Relaxed structures from a DFT study of a free-standing (111) film of 5 cation layers cut from polar orthorhombic (Pca21) HfO2; polar axis c, with 1 × (O²⁻ added on the positive face and O²⁻ taken off on the negative face) per 45 Å² cell

They can include metastable forms, forms that only their symmetry keeps from distorting, and reference structures, such as a clean host or a free molecule. Many lattices were held, and may come from another functional. Learned potentials proposed many of the starting structures, and made any amorphous part.

A film (20 Hf and 40 O atoms), relaxed in r2SCAN+rVV10:
60
Lattice="7.1084 0 0 3.5377 6.319 0 0 0 27.4" pbc="T T F"
O 5.607 4.703 6.991
O 8.886 5.543 7.048
O 3.799 2.528 7.242
O 0.39 0.478 7.341
Hf 3.748 4.691 7.693
Hf 5.45 1.184 7.829
Hf 1.89 1.712 8.035
Hf 7.277 4.677 8.032
O 6.836 2.657 8.189
O 3.417 0.381 8.479
O 9.122 3.655 8.746
O 4.381 5.046 9.547
O 5.599 0.513 9.715
O 1.639 1.321 9.99
O 7.205 4.685 10.143
O 3.844 2.566 10.418
Hf 3.544 0.529 10.677
Hf 8.816 3.368 10.912
Hf 5.392 3.759 10.921
Hf 7.2 0.263 11.012
O 6.898 2.344 11.367
O 9.846 4.893 11.71
O 5.522 5.704 11.759
O 4.653 0.741 12.319
O 2.184 2.132 12.474
O 5.09 3.347 12.895
O 7.678 4.26 12.906
O 7.253 0.369 13.176
Hf 7.048 2.448 13.604
Hf 8.878 5.682 13.67
Hf 5.226 5.306 13.838
Hf 3.574 2.144 13.903
O 3.224 0.174 14.353
O 3.341 4.248 14.395
O 5.539 1.346 14.717
O 1.43 2.377 15.001
O 6.168 3.893 15.088
O 8.652 5.319 15.835
O 4.526 6.008 15.786
O 3.631 2.218 16.203
Hf 3.406 4.376 16.469
Hf 5.22 0.929 16.711
Hf 1.738 1.323 16.698
Hf 7.064 4.144 16.804
O 6.896 2.077 17.11
O 6.849 6.213 17.398
O 8.973 3.484 17.649
O 5 3.936 17.686
O 10.109 5.936 17.884
O 1.753 1.266 18.941
O 4.843 1.362 18.892
O 6.997 4.309 19.028
Hf 6.891 6.278 19.423
Hf 5.189 3.311 19.579
Hf 6.872 0.216 19.714
Hf 8.643 3.229 19.654
O 4.994 5.421 20.226
O 8.767 5.483 20.336
O 6.89 2.207 20.409
O 3.363 3.113 20.386
